Relaxed structures from a DFT study of one Ag atom on free-standing monolayer 1T-SnS2 with two S vacancies, one in each face and as close as they can be

They can include metastable forms and reference structures, such as a clean host or a free molecule. Learned potentials proposed many of the starting structures, and made any amorphous part.

A slab (2 S and 1 Sn atoms), relaxed in r2SCAN+rVV10:
3
Lattice="3.6551 0 0 -1.8276 3.1654 0 0 0 17" pbc="T T F"
S 0 0 7.034
Sn 0 2.11 8.5
S 1.828 1.055 9.966

A slab (30 S and 16 Sn atoms), relaxed in r2SCAN+rVV10:
46
Lattice="14.6204 0 0 -7.3102 12.6617 0 0 0 17" pbc="T T F"
S -4.437 12.175 6.749
S 1.011 2.737 6.751
S 4.826 2.79 6.761
S -0.952 5.804 6.966
S 2.779 5.892 6.978
S -2.763 8.941 6.966
S -0.82 12.127 6.977
S 8.327 2.63 7.089
S 11.822 2.582 7.102
S 10.046 5.804 7.065
S 6.437 5.901 7.089
S 0.928 8.98 7.074
S 8.144 8.952 7.101
S 4.57 9.128 7.301
S 2.877 12.062 7.301
Sn 2.957 1.711 7.876
Sn 0.921 4.726 8.334
Sn -2.76 11.102 8.333
Sn 6.444 1.595 8.432
Sn 4.599 4.789 8.432
Sn 13.728 1.543 8.5
Sn 11.886 4.731 8.501
Sn 8.241 4.762 8.547
Sn -0.938 7.903 8.455
Sn 10.037 7.934 8.5
Sn 8.197 11.124 8.498
Sn 2.704 7.876 8.57
Sn 0.86 11.07 8.57
Sn 10.064 1.563 8.668
Sn 6.382 7.94 8.667
Sn 4.347 10.955 9.124
S 4.425 0.603 9.7
S 2.732 3.536 9.7
S -0.841 3.712 9.899
S 6.375 3.684 9.928
S 0.865 6.764 9.914
S -2.743 6.862 9.936
S -1.024 10.035 9.913
S -4.519 10.084 9.898
S 8.124 0.538 10.024
S 10.067 3.724 10.035
S 4.524 6.772 10.025
S 8.255 6.862 10.035
S 2.478 9.875 10.241
S 6.292 9.928 10.25
S 11.74 0.491 10.251

A slab (30 S and 16 Sn atoms), relaxed in r2SCAN+rVV10:
46
Lattice="14.6204 0 0 -7.3102 12.6617 0 0 0 17" pbc="T T F"
S 0.919 2.733 6.876
S -4.484 12.097 6.873
S 8.208 2.625 7.045
S 11.893 2.562 6.955
S -0.911 5.792 7.018
S 2.775 5.823 7.029
S 6.374 5.801 7.045
S 10.045 5.804 6.999
S -2.753 8.982 7.018
S 8.162 9.024 6.954
S -0.881 12.159 7.028
S 0.927 8.98 7.057
S 4.525 9.075 7.114
S 2.81 12.048 7.114
S 4.478 2.589 7.211
Sn -0.8 1.536 8.275
Sn -6.384 11.21 8.273
Sn -2.72 4.723 8.444
Sn -4.583 7.952 8.444
Sn 10.077 1.568 8.471
Sn 0.942 4.704 8.459
Sn 8.23 4.756 8.476
Sn -0.94 7.902 8.489
Sn 2.695 7.858 8.526
Sn 6.393 7.949 8.471
Sn -2.768 11.131 8.457
Sn 0.84 11.072 8.526
Sn 6.393 1.59 8.557
Sn 4.57 4.747 8.558
Sn 2.66 1.539 8.774
Sn 4.35 10.956 8.825
S 11.994 0.499 9.924
S -0.874 3.518 9.868
S 10.101 3.689 9.917
S -2.782 6.84 9.927
S 0.86 6.808 9.949
S 8.242 6.909 9.916
S -0.988 10.008 9.949
S 6.425 10.142 9.923
S -4.704 10.153 9.866
S 8.295 0.527 9.969
S 6.453 3.729 9.999
S 4.6 6.926 9.969
S 4.753 0.432 10.068
S 2.747 3.905 10.069
S 2.57 9.929 10.127

A slab (30 S and 16 Sn atoms), relaxed in r2SCAN+rVV10:
46
Lattice="14.6204 0 0 -7.3102 12.6617 0 0 0 17" pbc="T T F"
S -4.367 12.235 6.606
S 4.82 2.795 6.783
S 8.157 8.783 6.842
S -2.732 8.92 6.894
S 0.914 2.641 6.962
S 2.743 5.837 7.012
S -0.788 12.144 6.955
S 8.386 2.611 7.121
S -0.945 5.745 7.053
S 10.103 5.714 7.071
S 6.429 5.85 7.057
S 0.914 8.981 7.071
S 4.518 9.094 7.22
S 2.899 12.083 7.333
S 12.063 2.433 7.424
Sn 2.954 1.716 7.917
Sn 8.079 11.148 7.878
Sn -2.783 11.102 8.234
Sn 6.453 1.599 8.425
Sn 10.018 7.946 8.377
Sn 0.921 4.706 8.461
Sn 4.602 4.799 8.456
Sn 8.25 4.765 8.541
Sn -0.947 7.9 8.459
Sn 2.701 7.867 8.544
Sn 6.382 7.96 8.539
Sn -2.715 4.719 8.623
Sn 0.85 11.066 8.575
Sn 10.086 1.563 8.765
Sn -0.776 1.518 9.124
Sn 4.349 10.949 9.084
S -4.759 10.232 9.577
S 4.404 0.582 9.667
S 2.786 3.571 9.781
S 6.389 3.684 9.929
S 0.874 6.815 9.944
S 8.248 6.92 9.947
S -2.8 6.951 9.929
S -1.083 10.054 9.879
S 8.09 0.521 10.045
S 4.56 6.828 9.989
S 6.389 10.023 10.039
S 10.035 3.745 10.106
S -0.854 3.884 10.159
S 2.482 9.87 10.217
S 11.669 0.429 10.394

A slab (30 S and 16 Sn atoms), relaxed in r2SCAN+rVV10:
46
Lattice="14.6204 0 0 -7.3102 12.6617 0 0 0 17" pbc="T T F"
S 4.745 2.746 6.876
S 4.569 8.767 6.931
S 2.563 12.243 6.93
S 2.716 5.749 7.033
S 0.863 8.945 7.002
S -0.979 12.148 7.031
S 0.893 2.534 7.077
S 12.022 2.522 7.132
S 8.304 2.667 7.05
S -0.925 5.766 7.085
S 10.098 5.836 7.073
S 6.456 5.867 7.052
S -2.784 8.987 7.084
S 8.189 9.157 7.132
S -4.676 12.177 7.078
Sn 2.966 1.719 8.179
Sn 4.656 11.134 8.223
Sn 2.746 7.928 8.443
Sn 0.923 11.085 8.442
Sn 10.084 1.544 8.539
Sn 6.476 1.603 8.475
Sn 0.924 4.726 8.531
Sn 4.621 4.817 8.476
Sn 8.257 4.773 8.511
Sn -0.914 7.92 8.525
Sn 6.374 7.97 8.541
Sn -2.762 11.108 8.53
Sn -2.721 4.724 8.556
Sn -4.585 7.953 8.557
Sn 13.701 1.467 8.726
Sn 8.113 11.141 8.724
S 2.84 10.087 9.788
S 4.508 0.626 9.888
S 2.791 3.6 9.889
S 6.391 3.695 9.944
S 8.2 0.516 9.971
S -0.846 3.651 10.047
S 10.07 3.692 9.981
S -2.729 6.872 10.001
S 0.942 6.875 9.957
S 4.542 6.852 9.972
S 8.228 6.883 9.982
S -4.579 10.114 10.045
S -0.891 10.05 9.956
S 11.801 0.575 10.121
S 6.395 9.941 10.124

A slab (30 S and 16 Sn atoms), relaxed in r2SCAN+rVV10:
46
Lattice="14.6204 0 0 -7.3102 12.6617 0 0 0 17" pbc="T T F"
S 1.087 2.774 6.604
S 11.668 2.685 6.841
S 4.815 2.789 6.781
S -0.967 5.848 6.894
S 2.797 5.921 6.955
S -4.583 12.144 6.961
S -0.898 12.13 7.011
S 8.266 2.654 7.056
S 9.985 5.905 7.071
S 6.438 5.97 7.12
S -2.823 8.983 7.053
S 0.909 8.975 7.072
S 2.81 12.039 7.221
S 4.588 9.143 7.335
S 8.123 9.242 7.423
Sn 13.677 1.436 7.876
Sn 2.947 1.713 7.914
Sn 0.897 4.712 8.233
Sn 11.875 4.715 8.377
Sn 4.595 4.801 8.424
Sn 6.441 1.598 8.455
Sn 10.069 1.559 8.539
Sn 8.236 4.774 8.54
Sn -0.958 7.904 8.459
Sn -2.79 11.119 8.461
Sn 0.838 11.08 8.544
Sn 2.683 7.877 8.576
Sn -4.597 7.963 8.623
Sn 6.381 7.965 8.766
Sn 4.332 10.965 9.086
Sn -6.401 11.242 9.122
S -0.844 3.436 9.576
S 2.69 3.534 9.664
S 4.47 0.64 9.778
S 6.369 3.703 9.927
S 10.101 3.695 9.946
S 0.84 6.708 9.879
S -2.707 6.773 9.929
S -0.987 10.024 9.944
S 8.177 0.547 9.988
S 11.861 0.534 10.039
S 4.481 6.757 10.045
S 8.245 6.83 10.106
S 2.463 9.889 10.219
S -4.391 9.994 10.158
S 6.191 9.902 10.396

A slab (1 Ag, 30 S and 16 Sn atoms, net moment 1 μB), relaxed in r2SCAN+rVV10:
47
Lattice="14.6204 0 0 -7.3102 12.6617 0 0 0 17" pbc="T T F"
S 0.916 2.94 6.347
S 4.914 2.786 6.824
S 11.677 2.68 6.985
S -1.025 5.92 6.961
S 2.82 5.888 7.038
S 8.213 2.627 7.226
S 9.983 5.936 7.197
S 6.49 5.972 7.234
S 0.932 8.983 7.175
S -0.908 12.118 7.226
S -4.556 12.173 7.157
S -2.845 9.046 7.266
S 2.748 12.104 7.263
Sn 2.765 1.878 7.416
S 4.643 8.952 7.361
S 8.161 9.366 7.701
Sn 13.609 1.416 8.15
Sn 0.846 4.737 8.199
Sn 11.857 4.731 8.482
Sn 4.633 4.793 8.47
Sn -0.921 7.915 8.589
Sn 6.405 1.543 8.692
Sn 10.05 1.566 8.668
Sn 8.237 4.751 8.671
Sn 2.73 7.895 8.659
Sn -2.735 11.131 8.743
Sn 0.914 11.074 8.687
Sn -4.568 7.938 8.81
Sn 6.386 7.946 8.92
Sn 4.518 11.066 8.965
S 2.616 3.3 9.52
Sn 8.213 11.06 9.639
S -0.82 3.524 9.671
S 0.901 6.671 9.934
Ag 2.071 0.819 10.115
S 6.291 3.691 10.054
S 10.093 3.707 10.073
S -2.667 6.745 10.064
S -0.872 9.948 10.118
S 4.658 0.475 10.206
S 8.226 0.538 10.156
S 11.892 0.674 10.158
S 4.466 6.689 10.151
S 8.24 6.799 10.247
S 2.655 9.952 10.226
S -4.325 9.887 10.442
S 6.261 9.813 10.653

A slab (1 Ag, 30 S and 16 Sn atoms, net moment 1 μB), relaxed in r2SCAN+rVV10:
47
Lattice="14.6204 0 0 -7.3102 12.6617 0 0 0 17" pbc="T T F"
S 1.146 2.88 6.583
S 11.553 2.762 6.785
S -0.967 5.841 6.988
S 4.587 2.605 7.128
S 2.811 5.909 7.057
S 9.944 5.877 7.13
S 8.178 2.595 7.174
S 6.39 5.855 7.215
S -2.814 8.959 7.196
S 0.918 8.973 7.184
S -4.6 11.985 7.162
S -0.919 12.101 7.177
Sn 13.727 1.518 7.279
S 2.81 12.007 7.299
S 4.586 9.101 7.387
S 8.128 9.124 7.427
Sn 0.917 4.707 8.315
Sn 11.848 4.71 8.395
Sn 2.672 1.56 8.453
Sn 10.079 1.524 8.58
Sn 4.553 4.723 8.582
Sn 8.204 4.709 8.624
Sn -0.951 7.883 8.578
Sn -2.767 11.079 8.64
Sn 6.369 1.554 8.653
Sn 2.687 7.85 8.668
Sn 10.023 7.891 8.705
Sn 0.844 11.056 8.673
Sn 6.369 7.895 8.819
Sn 4.371 10.919 9.129
Sn -6.321 11.103 9.055
S -0.844 3.313 9.496
Ag 0.03 0.868 9.847
S 2.65 3.734 9.94
S 10.139 3.642 9.984
S -2.722 6.708 10.021
S 0.824 6.695 9.976
S 4.526 0.513 10.077
S 8.235 0.517 10.1
S 11.95 0.476 10.072
S 6.377 3.678 10.09
S 4.499 6.762 10.141
S -0.973 9.977 10.097
S 8.243 6.771 10.175
S -4.47 9.935 10.274
S 2.506 9.864 10.303
S 6.263 9.883 10.417

A slab (1 Ag, 30 S and 16 Sn atoms, net moment 1 μB), relaxed in r2SCAN+rVV10:
47
Lattice="14.6204 0 0 -7.3102 12.6617 0 0 0 17" pbc="T T F"
S 11.682 2.807 6.79
Sn 13.524 1.06 6.925
S 0.883 2.698 6.91
S 8.152 2.664 7.034
S 4.536 2.643 7.101
S -0.929 5.827 7.099
S 2.717 5.818 7.088
S 6.39 5.871 7.126
S 10.048 5.856 7.141
S -2.769 8.975 7.146
S 0.906 8.969 7.124
S 2.782 12.039 7.106
S -4.516 12.097 7.058
S -0.91 12.142 7.081
S 4.568 9.063 7.202
S 8.174 9.118 7.263
Sn 10.055 1.59 8.36
Sn 2.712 1.566 8.523
Sn 4.556 4.76 8.548
Sn 8.231 4.763 8.544
Sn 6.389 1.596 8.551
Sn -2.677 4.704 8.572
Sn 0.862 4.712 8.561
Sn -4.582 7.939 8.634
Sn -0.942 7.913 8.601
Sn 2.69 7.869 8.587
Sn -2.754 11.11 8.56
Sn 0.855 11.087 8.555
Sn 6.402 7.937 8.669
Sn -6.352 11.219 8.808
Sn 4.402 10.936 8.862
S 12.216 0.576 9.547
Ag 0.108 1.193 9.649
S 10.099 3.601 9.934
S 4.615 0.538 10.038
S 8.311 0.557 9.956
S -0.864 3.675 10.021
S 2.73 3.744 10.01
S 6.415 3.706 10.006
S 0.896 6.847 10.037
S 4.537 6.844 10.046
S -0.949 10.051 10.038
S -2.756 6.835 10.057
S 8.235 6.833 10.085
S -4.544 10.067 10.132
S 2.577 9.986 10.161
S 6.276 9.967 10.209

A slab (1 Ag, 30 S and 16 Sn atoms, net moment 1 μB), relaxed in r2SCAN+rVV10:
47
Lattice="14.6204 0 0 -7.3102 12.6617 0 0 0 17" pbc="T T F"
S 1.035 2.773 6.583
S 11.768 2.72 6.726
S 4.792 2.793 6.693
S -0.946 5.885 6.824
S 8.271 2.679 6.9
S 2.798 5.895 6.857
S 0.92 8.978 6.908
S -0.939 12.138 6.899
S 2.771 12.143 6.921
S -4.655 12.182 6.926
S 10.019 5.948 6.978
S 6.474 5.962 7.022
S -2.843 9.013 7.015
S 4.647 8.922 7.059
Ag 7.267 11.79 7.147
S 8.141 9.345 7.508
Sn 13.617 1.553 7.947
Sn 2.927 1.738 7.868
Sn 0.927 4.762 8.18
Sn 6.453 1.6 8.324
Sn -2.726 4.766 8.294
Sn 4.611 4.806 8.329
Sn 0.927 11.102 8.345
Sn 10.064 1.577 8.358
Sn 8.249 4.773 8.421
Sn -0.907 7.948 8.374
Sn 2.744 7.933 8.416
Sn -2.782 11.131 8.42
Sn 4.625 11.095 8.545
Sn -4.55 7.946 8.605
Sn 6.379 7.949 8.686
S -0.83 3.533 9.573
S 2.712 3.554 9.611
S 4.484 0.65 9.698
Sn 8.19 11.135 9.717
S 8.216 0.555 9.821
S 11.898 0.67 9.836
S 6.378 3.683 9.814
S 10.111 3.696 9.803
S 0.907 6.802 9.783
S -0.881 10.062 9.824
S 4.485 6.746 9.941
S -2.647 6.779 9.869
S 2.709 10.051 9.87
S 8.264 6.814 10.012
S -4.255 9.894 10.216
S 6.149 9.776 10.417

A slab (1 Ag, 30 S and 16 Sn atoms, net moment 1 μB), relaxed in r2SCAN+rVV10:
47
Lattice="14.6204 0 0 -7.3102 12.6617 0 0 0 17" pbc="T T F"
S 1.021 2.709 6.791
S 4.715 2.683 6.841
S 11.84 2.607 6.873
S -0.938 5.841 6.917
S 10.052 5.838 6.946
S 8.246 2.623 6.965
S 2.76 5.831 6.955
S 6.4 5.825 6.965
S 4.567 8.932 6.994
S 0.883 8.968 6.996
S 8.161 8.996 6.979
S -1.013 12.115 7.045
S 2.682 12.135 6.967
S -2.801 9.072 7.066
Ag 7.183 11.475 7.351
S -4.924 12.097 7.453
Sn 2.889 1.736 8.143
Sn 13.649 1.455 8.198
Sn 0.895 4.738 8.332
Sn 6.44 1.586 8.445
Sn 10.05 1.564 8.444
Sn 11.878 4.735 8.37
Sn 4.606 4.804 8.413
Sn 8.238 4.76 8.402
Sn 6.435 7.962 8.442
Sn 9.973 7.97 8.429
Sn -0.934 7.911 8.457
Sn 2.741 7.914 8.455
Sn 0.908 11.077 8.453
Sn 4.583 11.108 8.484
Sn -2.757 11.083 8.64
S -0.877 3.559 9.741
S 2.729 3.613 9.799
S 8.205 0.532 9.922
S 4.513 0.632 9.894
S 11.811 0.576 9.946
S 6.389 3.704 9.877
S 10.065 3.699 9.858
S -2.752 6.82 9.861
S 0.906 6.803 9.876
S 8.226 6.847 9.904
S 4.58 6.855 9.913
S 2.76 10.031 9.904
S -0.855 10.009 9.968
S 6.417 9.98 10.089
Sn -6.223 11.622 10.068
S -4.385 9.868 10.209

A slab (30 S and 16 Sn atoms), relaxed in r2SCAN+rVV10:
46
Lattice="14.6204 0 0 -7.3102 12.6617 0 0 0 17" pbc="T T F"
S 4.714 2.772 6.814
S 11.741 2.765 6.766
S -4.486 12.167 6.862
S 0.842 2.586 6.981
S 8.234 2.667 6.96
S -0.916 5.841 7.017
S -2.772 8.973 7.015
S -0.874 12.14 6.973
Sn 13.491 0.905 7.103
S 2.677 5.795 7.066
S 6.396 5.914 7.072
S 10.046 5.861 7.064
S 0.913 8.964 7.079
S 2.811 12.039 7.098
S 4.557 9.067 7.226
S 8.134 9.137 7.232
Sn 2.915 1.657 8.038
Sn 6.457 1.599 8.409
Sn 10.125 1.593 8.353
Sn -2.772 11.105 8.403
Sn -2.69 4.738 8.506
Sn 4.558 4.774 8.454
Sn 8.241 4.766 8.476
Sn -0.954 7.917 8.514
Sn -4.594 7.968 8.544
Sn 0.864 11.09 8.502
Sn 0.793 4.684 8.562
Sn 2.676 7.861 8.571
Sn 6.389 7.926 8.662
Sn -6.452 11.23 8.778
Sn 4.401 10.946 8.907
S 12.297 0.6 9.528
S 4.514 0.602 9.781
S 2.713 3.497 9.796
S 8.286 0.565 9.897
S 10.071 3.626 9.89
S 6.388 3.681 9.893
S -0.98 10.073 9.932
S -0.982 3.769 9.972
S 0.877 6.848 10.001
S 4.504 6.776 10.019
S 8.239 6.822 10.028
S -2.786 6.899 9.964
S -4.518 10.086 10.006
S 6.247 9.893 10.234
S 2.546 9.991 10.155
